Relaxed structures: R-3m NaScO2(0001) on I-42d CuGaSe2(101)

8 cells of NaScO2(0001) on 2 of CuGaSe2(101), with [1-100] along [010]; the film is strained by +2.4% and −1.9% in the plane and +0.0% along its normal. The learned potential PET-MAD placed the film on the substrate, for up to three pairs of terminations. DFT then relaxed up to 6 Å on each side of the interface, with the rest of the substrate held and the rest of the film rigid, and the same atoms of each slab alone.

The interface (20 Cu, 20 Ga, 32 Na, 64 O, 32 Sc and 40 Se atoms), relaxed in r2SCAN+rVV10:
208
Lattice="5.5943 0 0 0 12.3769 0 0 0 60.48" pbc="T T F"
Se 3.815 1.667 6.784
Se 1.018 7.855 6.784
Cu 5.514 0.382 7.475
Cu 2.717 6.571 7.475
Cu 5.272 2.949 8.07
Cu 2.475 9.137 8.07
Se 4.3 5.226 8.367
Se 1.503 11.415 8.367
Ga 2.882 1.01 8.876
Ga 0.085 7.199 8.876
Se 1.42 2.841 9.621
Se 4.217 9.029 9.621
Ga 2.802 4.752 10.218
Ga 0.004 10.941 10.218
Se 4.192 0.419 10.856
Se 1.395 6.607 10.856
Cu 5.589 2.265 11.459
Cu 2.792 8.454 11.459
Se 4.217 4.126 12.083
Se 1.42 10.314 12.083
Cu 0 5.989 12.707
Cu 2.797 12.177 12.707
Se 1.399 1.654 13.311
Se 4.196 7.842 13.311
Ga 2.797 3.527 13.954
Ga 0 9.715 13.954
Se 1.377 5.39 14.578
Se 4.174 11.579 14.578
Ga 0 1.065 15.202
Ga 2.797 7.253 15.202
Se 4.196 2.938 15.845
Se 1.399 9.126 15.845
Cu 0 4.791 16.449
Cu 2.797 10.98 16.449
Se 1.42 0.466 17.073
Se 4.217 6.654 17.073
Cu 2.797 2.329 17.697
Cu 0 8.518 17.697
Se 1.399 4.183 18.301
Se 4.196 10.371 18.301
Ga 2.797 6.055 18.945
Ga 0 12.244 18.945
Se 4.174 1.73 19.568
Se 1.377 7.919 19.568
Ga 0 3.593 20.192
Ga 2.797 9.782 20.192
Se 4.196 5.466 20.835
Se 1.399 11.655 20.835
Cu 2.797 1.131 21.44
Cu 0 7.32 21.44
Se 1.42 2.994 22.063
Se 4.217 9.183 22.063
Cu 2.797 4.858 22.687
Cu 0 11.046 22.687
Se 4.196 0.523 23.292
Se 1.399 6.711 23.292
Ga 0 2.396 23.935
Ga 2.797 8.584 23.935
Se 4.174 4.259 24.559
Se 1.377 10.447 24.559
Ga 0 6.122 25.182
Ga 2.797 12.31 25.182
Se 1.418 1.819 25.821
Se 4.203 7.981 25.813
Cu 2.781 3.708 26.458
Cu 5.573 9.835 26.516
Se 1.453 5.614 27.065
Se 4.191 11.739 27.062
Cu 0.094 1.125 27.697
Cu 3.046 7.423 27.869
Se 4.324 3.048 28.174
Se 1.505 9.223 28.245
Ga 0.045 5.01 28.948
Ga 2.745 11.204 28.966
Ga 4.878 8.868 29.143
Ga 2.464 2.615 29.539
Se 1.286 0.588 29.705
Se 4.183 6.66 29.86
Se 1.506 4.349 30.725
Se 4.082 10.438 30.745
Na 0.071 12.093 32.72
Na 0.02 2.819 32.76
Na 5.568 5.92 32.77
Na 0.063 8.985 32.766
O 0.992 1.271 34.078
O 0.978 4.368 34.11
O 0.986 7.45 34.098
O 0.999 10.547 34.087
O 3.882 2.82 34.167
O 3.879 5.908 34.198
O 3.898 8.996 34.187
O 3.899 12.098 34.159
Sc 2.017 2.816 35.12
Sc 2.013 5.908 35.13
Sc 2.027 9.003 35.126
Sc 2.025 12.098 35.11
Sc 4.774 1.266 35.259
Sc 4.766 4.361 35.284
Sc 4.77 7.457 35.289
Sc 4.779 10.551 35.261
O 2.897 1.265 36.284
O 0.138 2.808 36.339
O 2.889 4.355 36.303
O 2.891 7.459 36.305
O 0.146 9.008 36.342
O 2.899 10.556 36.287
O 0.146 12.1 36.329
O 0.137 5.908 36.354
Na 1.066 1.266 37.87
Na 3.828 2.81 37.897
Na 1.064 4.359 37.877
Na 3.825 5.908 37.902
Na 1.066 7.458 37.878
Na 3.83 9.008 37.898
Na 1.068 10.554 37.87
Na 3.831 12.098 37.891
O 4.766 1.268 39.471
O 1.969 2.815 39.471
O 4.766 4.362 39.471
O 1.969 5.909 39.471
O 4.766 7.456 39.471
O 1.969 9.003 39.471
O 4.766 10.551 39.471
O 1.969 12.098 39.471
Sc 2.904 1.268 40.579
Sc 0.107 2.815 40.579
Sc 2.904 4.362 40.579
Sc 0.107 5.909 40.579
Sc 2.904 7.456 40.579
Sc 0.107 9.003 40.579
Sc 2.904 10.55 40.579
Sc 0.107 12.098 40.579
O 1.041 1.268 41.688
O 3.838 2.815 41.688
O 1.041 4.362 41.688
O 3.838 5.909 41.688
O 1.041 7.456 41.688
O 3.838 9.003 41.688
O 1.041 10.55 41.688
O 3.838 12.097 41.688
Na 4.768 1.268 43.257
Na 1.971 2.815 43.257
Na 4.768 4.362 43.257
Na 1.971 5.909 43.257
Na 4.768 7.456 43.257
Na 1.971 9.004 43.257
Na 4.768 10.551 43.257
Na 1.971 12.098 43.257
O 2.902 1.268 44.825
O 0.104 2.815 44.825
O 2.902 4.362 44.825
O 0.104 5.909 44.825
O 2.902 7.456 44.825
O 0.104 9.003 44.825
O 2.902 10.551 44.825
O 0.104 12.098 44.825
Sc 1.039 1.268 45.934
Sc 3.836 2.815 45.934
Sc 1.039 4.362 45.934
Sc 3.836 5.909 45.934
Sc 1.039 7.456 45.934
Sc 3.836 9.003 45.934
Sc 1.039 10.55 45.934
Sc 3.836 12.098 45.934
O 4.77 1.268 47.043
O 1.973 2.815 47.043
O 4.77 4.362 47.043
O 1.973 5.909 47.043
O 4.77 7.456 47.043
O 1.973 9.003 47.043
O 4.77 10.55 47.043
O 1.973 12.097 47.043
Na 2.907 1.268 48.607
Na 0.081 2.815 48.634
Na 2.907 4.363 48.607
Na 0.081 5.91 48.634
Na 2.907 7.457 48.607
Na 0.081 9.004 48.634
Na 2.907 10.551 48.607
Na 0.081 12.098 48.634
O 1.001 1.268 50.153
O 3.844 2.816 50.184
O 1.001 4.363 50.153
O 3.844 5.91 50.184
O 1.001 7.457 50.153
O 3.844 9.004 50.184
O 1.001 10.551 50.153
O 3.844 12.099 50.184
Sc 1.974 2.817 51.202
Sc 1.974 5.912 51.202
Sc 1.974 9.006 51.202
Sc 1.974 12.1 51.202
Sc 4.716 1.27 51.358
Sc 4.716 4.365 51.358
Sc 4.716 7.459 51.358
Sc 4.716 10.553 51.358
O 2.854 1.269 52.305
O 2.854 4.363 52.305
O 2.854 7.458 52.305
O 2.854 10.552 52.305
O 0.148 2.818 52.403
O 0.148 5.912 52.403
O 0.148 9.006 52.403
O 0.148 12.1 52.403
Na 1.121 1.27 53.695
Na 1.121 4.364 53.695
Na 1.121 7.458 53.695
Na 1.121 10.553 53.695

The strained slab of R-3m NaScO2(0001) alone (32 Na, 64 O and 32 Sc atoms), relaxed in r2SCAN+rVV10:
128
Lattice="5.5943 0 0 0 12.3769 0 0 0 34.56" pbc="T T F"
Na 0.017 2.816 6.851
Na 0.017 5.911 6.851
Na 0.017 9.005 6.851
Na 0.017 12.099 6.851
O 0.987 1.269 8.096
O 0.987 4.364 8.096
O 0.987 7.458 8.096
O 0.987 10.552 8.096
O 3.878 2.817 8.198
O 3.878 5.911 8.198
O 3.878 9.005 8.198
O 3.878 12.099 8.198
Sc 2.017 2.817 9.154
Sc 2.017 5.911 9.154
Sc 2.017 9.005 9.154
Sc 2.017 12.099 9.154
Sc 4.758 1.27 9.314
Sc 4.758 4.364 9.314
Sc 4.758 7.458 9.314
Sc 4.758 10.552 9.314
O 2.886 1.269 10.32
O 2.886 4.364 10.32
O 2.886 7.458 10.32
O 2.886 10.552 10.32
O 0.137 2.817 10.357
O 0.137 5.911 10.357
O 0.137 9.005 10.357
O 0.137 12.099 10.357
Na 1.054 1.27 11.901
Na 3.818 2.817 11.931
Na 1.054 4.364 11.901
Na 3.818 5.911 11.931
Na 1.054 7.458 11.901
Na 3.818 9.005 11.931
Na 1.054 10.552 11.901
Na 3.818 12.099 11.931
O 4.757 1.27 13.494
O 1.96 2.817 13.494
O 4.757 4.364 13.494
O 1.96 5.911 13.494
O 4.757 7.458 13.494
O 1.96 9.005 13.494
O 4.757 10.552 13.494
O 1.96 12.099 13.494
Sc 2.895 1.27 14.603
Sc 0.098 2.817 14.603
Sc 2.895 4.364 14.603
Sc 0.098 5.911 14.603
Sc 2.895 7.458 14.603
Sc 0.098 9.005 14.603
Sc 2.895 10.552 14.603
Sc 0.098 12.099 14.603
O 1.032 1.269 15.711
O 3.829 2.816 15.711
O 1.032 4.364 15.711
O 3.829 5.911 15.711
O 1.032 7.458 15.711
O 3.829 9.005 15.711
O 1.032 10.552 15.711
O 3.829 12.099 15.711
Na 4.759 1.27 17.28
Na 1.962 2.817 17.28
Na 4.759 4.364 17.28
Na 1.962 5.911 17.28
Na 4.759 7.458 17.28
Na 1.962 9.005 17.28
Na 4.759 10.552 17.28
Na 1.962 12.1 17.28
O 2.893 1.27 18.849
O 0.095 2.817 18.849
O 2.893 4.364 18.849
O 0.095 5.911 18.849
O 2.893 7.458 18.849
O 0.095 9.005 18.849
O 2.893 10.552 18.849
O 0.095 12.099 18.849
Sc 1.03 1.27 19.958
Sc 3.827 2.817 19.958
Sc 1.03 4.364 19.958
Sc 3.827 5.911 19.958
Sc 1.03 7.458 19.958
Sc 3.827 9.005 19.958
Sc 1.03 10.552 19.958
Sc 3.827 12.099 19.958
O 4.761 1.269 21.066
O 1.964 2.816 21.066
O 4.761 4.364 21.066
O 1.964 5.911 21.066
O 4.761 7.458 21.066
O 1.964 9.005 21.066
O 4.761 10.552 21.066
O 1.964 12.099 21.066
Na 2.898 1.27 22.631
Na 2.898 4.364 22.631
Na 2.898 7.459 22.631
Na 2.898 10.553 22.631
Na 0.072 2.817 22.658
Na 0.072 5.911 22.658
Na 0.072 9.006 22.658
Na 0.072 12.1 22.658
O 0.992 1.27 24.177
O 3.835 2.818 24.208
O 0.992 4.364 24.177
O 3.835 5.912 24.208
O 0.992 7.459 24.177
O 3.835 9.006 24.208
O 0.992 10.553 24.177
O 3.835 12.1 24.208
Sc 1.965 2.819 25.226
Sc 1.965 5.913 25.226
Sc 1.965 9.008 25.226
Sc 1.965 12.102 25.226
Sc 4.707 1.272 25.382
Sc 4.707 4.366 25.382
Sc 4.707 7.461 25.382
Sc 4.707 10.555 25.382
O 2.845 1.271 26.329
O 2.845 4.365 26.329
O 2.845 7.459 26.329
O 2.845 10.554 26.329
O 0.139 2.819 26.427
O 0.139 5.913 26.427
O 0.139 9.008 26.427
O 0.139 12.102 26.427
Na 1.112 1.272 27.719
Na 1.112 4.366 27.719
Na 1.112 7.46 27.719
Na 1.112 10.554 27.719

The interface (20 Cu, 20 Ga, 32 Na, 64 O, 32 Sc and 40 Se atoms), relaxed in r2SCAN+rVV10:
208
Lattice="5.5943 0 0 0 12.3769 0 0 0 60.48" pbc="T T F"
Se 4.212 5.305 6.756
Se 1.415 11.493 6.756
Se 1.314 2.914 7.768
Se 4.111 9.103 7.768
Ga 2.404 0.838 7.945
Ga 5.201 7.027 7.945
Ga 2.785 4.657 8.541
Ga 5.582 10.845 8.541
Se 4.281 0.423 9.32
Se 1.484 6.612 9.32
Cu 0.112 2.336 9.761
Cu 2.91 8.524 9.761
Se 4.198 4.105 10.458
Se 1.401 10.294 10.458
Cu 5.562 5.978 11.074
Cu 2.765 12.167 11.074
Se 1.393 1.666 11.692
Se 4.191 7.855 11.692
Ga 2.797 3.527 12.333
Ga 0 9.715 12.333
Se 1.377 5.39 12.957
Se 4.174 11.579 12.957
Ga 0 1.065 13.581
Ga 2.797 7.253 13.581
Se 4.196 2.938 14.224
Se 1.399 9.126 14.224
Cu 0 4.791 14.828
Cu 2.797 10.98 14.828
Se 1.42 0.466 15.452
Se 4.217 6.654 15.452
Cu 2.797 2.329 16.076
Cu 0 8.518 16.076
Se 1.399 4.183 16.68
Se 4.196 10.371 16.68
Ga 2.797 6.055 17.323
Ga 0 12.244 17.323
Se 4.174 1.73 17.947
Se 1.377 7.919 17.947
Ga 0 3.593 18.571
Ga 2.797 9.782 18.571
Se 4.196 5.466 19.214
Se 1.399 11.655 19.214
Cu 2.797 1.131 19.818
Cu 0 7.32 19.818
Se 1.42 2.994 20.442
Se 4.217 9.183 20.442
Cu 2.797 4.858 21.066
Cu 0 11.046 21.066
Se 4.196 0.523 21.67
Se 1.399 6.711 21.67
Ga 0 2.396 22.314
Ga 2.797 8.584 22.314
Se 4.174 4.259 22.937
Se 1.377 10.447 22.937
Ga 0 6.122 23.561
Ga 2.797 12.31 23.561
Se 1.399 1.806 24.204
Se 4.196 7.995 24.204
Cu 2.797 3.66 24.809
Cu 0 9.848 24.809
Se 1.42 5.523 25.432
Se 4.217 11.711 25.432
Cu 0.004 1.194 26.056
Cu 2.799 7.377 26.05
Se 1.406 9.238 26.635
Se 4.198 3.044 26.658
Ga 0.002 4.904 27.305
Ga 2.792 11.109 27.288
Se 1.405 0.631 27.923
Se 4.2 6.816 27.906
Ga 2.913 2.439 28.632
Ga 0.076 8.657 28.586
Se 1.5 4.398 29.198
Se 4.27 10.595 29.167
Cu 2.433 6.65 29.42
Cu 5.302 0.454 29.493
Cu 2.688 9.168 29.944
Cu 5.563 3.191 30.341
Se 3.866 1.789 30.728
Se 0.952 7.958 30.705
Na 2.378 0.339 32.823
Na 2.432 3.456 32.807
Na 2.465 6.544 32.822
Na 2.406 9.652 32.847
O 3.377 1.901 34.112
O 3.391 4.999 34.1
O 3.389 8.099 34.116
O 3.375 11.192 34.121
O 0.671 0.357 34.206
O 0.68 3.452 34.171
O 0.692 6.553 34.193
O 0.678 9.647 34.221
Sc 4.411 3.453 35.145
Sc 4.405 0.359 35.155
Sc 4.42 6.551 35.152
Sc 4.412 9.645 35.161
Sc 1.56 1.906 35.302
Sc 1.567 5.003 35.294
Sc 1.566 8.097 35.31
Sc 1.558 11.19 35.325
O 5.283 1.915 36.317
O 5.29 4.998 36.31
O 5.285 8.09 36.326
O 5.278 11.194 36.333
O 2.525 0.367 36.368
O 2.529 3.457 36.351
O 2.535 6.543 36.357
O 2.53 9.642 36.372
Na 0.618 0.365 37.93
Na 3.45 1.911 37.9
Na 0.622 3.457 37.924
Na 3.453 5.002 37.897
Na 0.624 6.547 37.927
Na 3.452 8.095 37.903
Na 0.619 9.642 37.932
Na 3.45 11.193 37.906
O 4.356 0.362 39.497
O 1.558 1.909 39.497
O 4.356 3.456 39.497
O 1.558 5.003 39.497
O 4.356 6.551 39.497
O 1.558 8.098 39.497
O 4.356 9.645 39.497
O 1.558 11.192 39.497
Sc 2.493 0.362 40.605
Sc 5.29 1.909 40.605
Sc 2.493 3.456 40.605
Sc 5.29 5.003 40.605
Sc 2.493 6.551 40.605
Sc 5.29 8.098 40.605
Sc 2.493 9.645 40.605
Sc 5.29 11.192 40.605
O 0.63 0.362 41.714
O 3.427 1.909 41.714
O 0.63 3.456 41.714
O 3.427 5.003 41.714
O 0.63 6.55 41.714
O 3.427 8.097 41.714
O 0.63 9.645 41.714
O 3.427 11.192 41.714
Na 4.357 0.362 43.283
Na 1.56 1.909 43.283
Na 4.357 3.456 43.283
Na 1.56 5.003 43.283
Na 4.357 6.551 43.283
Na 1.56 8.098 43.283
Na 4.357 9.645 43.283
Na 1.56 11.192 43.283
O 2.491 0.362 44.852
O 5.288 1.909 44.852
O 2.491 3.456 44.852
O 5.288 5.003 44.852
O 2.491 6.551 44.852
O 5.288 8.098 44.852
O 2.491 9.645 44.852
O 5.288 11.192 44.852
Sc 0.628 0.362 45.96
Sc 3.425 1.909 45.96
Sc 0.628 3.456 45.96
Sc 3.425 5.003 45.96
Sc 0.628 6.551 45.96
Sc 3.425 8.098 45.96
Sc 0.628 9.645 45.96
Sc 3.425 11.192 45.96
O 4.359 0.362 47.069
O 1.562 1.909 47.069
O 4.359 3.456 47.069
O 1.562 5.003 47.069
O 4.359 6.55 47.069
O 1.562 8.097 47.069
O 4.359 9.645 47.069
O 1.562 11.192 47.069
Na 5.294 1.91 48.633
Na 5.294 5.004 48.633
Na 5.294 8.098 48.633
Na 5.294 11.193 48.633
Na 2.467 0.362 48.661
Na 2.467 3.457 48.661
Na 2.467 6.551 48.661
Na 2.467 9.645 48.661
O 0.636 0.363 50.21
O 3.387 1.91 50.179
O 0.636 3.457 50.21
O 3.387 5.004 50.179
O 0.636 6.551 50.21
O 3.387 8.098 50.179
O 0.636 9.646 50.21
O 3.387 11.193 50.179
Sc 4.36 0.364 51.229
Sc 4.36 3.459 51.229
Sc 4.36 6.553 51.229
Sc 4.36 9.647 51.229
Sc 1.508 1.912 51.385
Sc 1.508 5.006 51.385
Sc 1.508 8.1 51.385
Sc 1.508 11.194 51.385
O 5.241 1.91 52.332
O 5.241 5.005 52.332
O 5.241 8.099 52.332
O 5.241 11.193 52.332
O 2.534 0.365 52.429
O 2.534 3.459 52.429
O 2.534 6.553 52.429
O 2.534 9.647 52.429
Na 3.507 1.911 53.721
Na 3.507 5.005 53.721
Na 3.507 8.1 53.721
Na 3.507 11.194 53.721
